Relaxed structures: R-3m KLaO2(0001) on Fm-3m CeO2(111)

2 cells of KLaO2(0001) on 2 of CeO2(111), with [11-20] along [10-1]; the film is strained by +3.5% and +3.5% in the plane and −2.5% along its normal. The learned potential PET-MAD placed the film on the substrate, for up to three pairs of terminations. DFT then relaxed up to 6 Å on each side of the interface, with the rest of the substrate held and the rest of the film rigid, and the same atoms of each slab alone.

The interface (12 Ce, 6 K, 6 La and 36 O atoms), relaxed in r2SCAN+rVV10:
60
Lattice="3.8341 0 0 0 6.6408 0 0 0 50.4" pbc="T T F"
O 0.004 0.002 6.686
O 1.921 3.322 6.686
Ce 1.919 1.106 7.44
Ce 0.002 4.427 7.44
O 0.002 2.215 8.239
O 1.919 5.535 8.239
O 1.918 1.107 9.76
O 0.001 4.428 9.76
Ce 3.832 2.216 10.556
Ce 1.915 5.536 10.556
O 0 0 11.33
O 1.917 3.32 11.33
O 0 2.214 12.893
O 1.917 5.534 12.893
Ce 0 0 13.675
Ce 1.917 3.32 13.675
O 1.917 1.107 14.458
O 0 4.427 14.458
O 0 0 16.023
O 1.917 3.32 16.023
Ce 1.917 1.107 16.806
Ce 0 4.427 16.806
O 0 2.214 17.589
O 1.917 5.534 17.589
O 1.917 1.112 19.175
O 3.834 4.423 19.165
Ce 0 2.212 19.941
Ce 1.917 5.538 19.94
O 1.916 3.339 20.757
O 3.834 6.623 20.754
O 3.833 2.173 22.27
O 1.916 5.581 22.319
Ce 1.916 3.327 23.043
Ce 3.833 6.638 23.068
O 3.833 4.372 23.845
O 1.916 1.185 23.955
K 3.818 2.221 26.152
O 1.899 3.367 27.768
O 3.815 0.289 27.979
La 3.815 4.646 28.815
La 1.898 1.297 29.05
O 1.898 5.65 30.057
O 3.815 2.472 30.159
K 3.814 0.199 31.942
K 1.897 3.519 31.942
O 1.897 1.306 33.807
O 3.814 4.626 33.807
La 3.814 2.413 34.947
La 1.897 5.733 34.947
O 3.815 0.2 36.088
O 1.898 3.521 36.088
K 1.897 1.306 37.952
K 3.814 4.626 37.952
O 3.817 2.364 39.768
O 1.903 5.812 39.841
La 1.9 3.535 40.849
La 3.813 0.179 41.065
O 3.822 4.554 41.964
O 1.903 1.449 42.171
K 3.823 2.583 43.684

The strained slab of R-3m KLaO2(0001) alone (6 K, 6 La and 12 O atoms), relaxed in r2SCAN+rVV10:
24
Lattice="3.8341 0 0 0 6.6408 0 0 0 30.72" pbc="T T F"
K 3.809 2.237 6.658
O 1.891 3.353 8.105
O 3.808 0.286 8.342
La 3.806 4.65 9.243
La 1.89 1.29 9.471
O 1.891 5.645 10.448
O 3.808 2.478 10.533
K 3.804 0.199 12.355
K 1.887 3.519 12.355
O 1.887 1.306 14.22
O 3.804 4.626 14.22
La 3.805 2.413 15.36
La 1.888 5.733 15.36
O 3.806 0.2 16.501
O 1.889 3.521 16.501
K 1.887 1.306 18.365
K 3.804 4.626 18.365
O 3.807 2.364 20.181
O 1.894 5.812 20.254
La 1.891 3.535 21.261
La 3.804 0.179 21.478
O 3.813 4.554 22.377
O 1.894 1.449 22.584
K 3.813 2.583 24.097
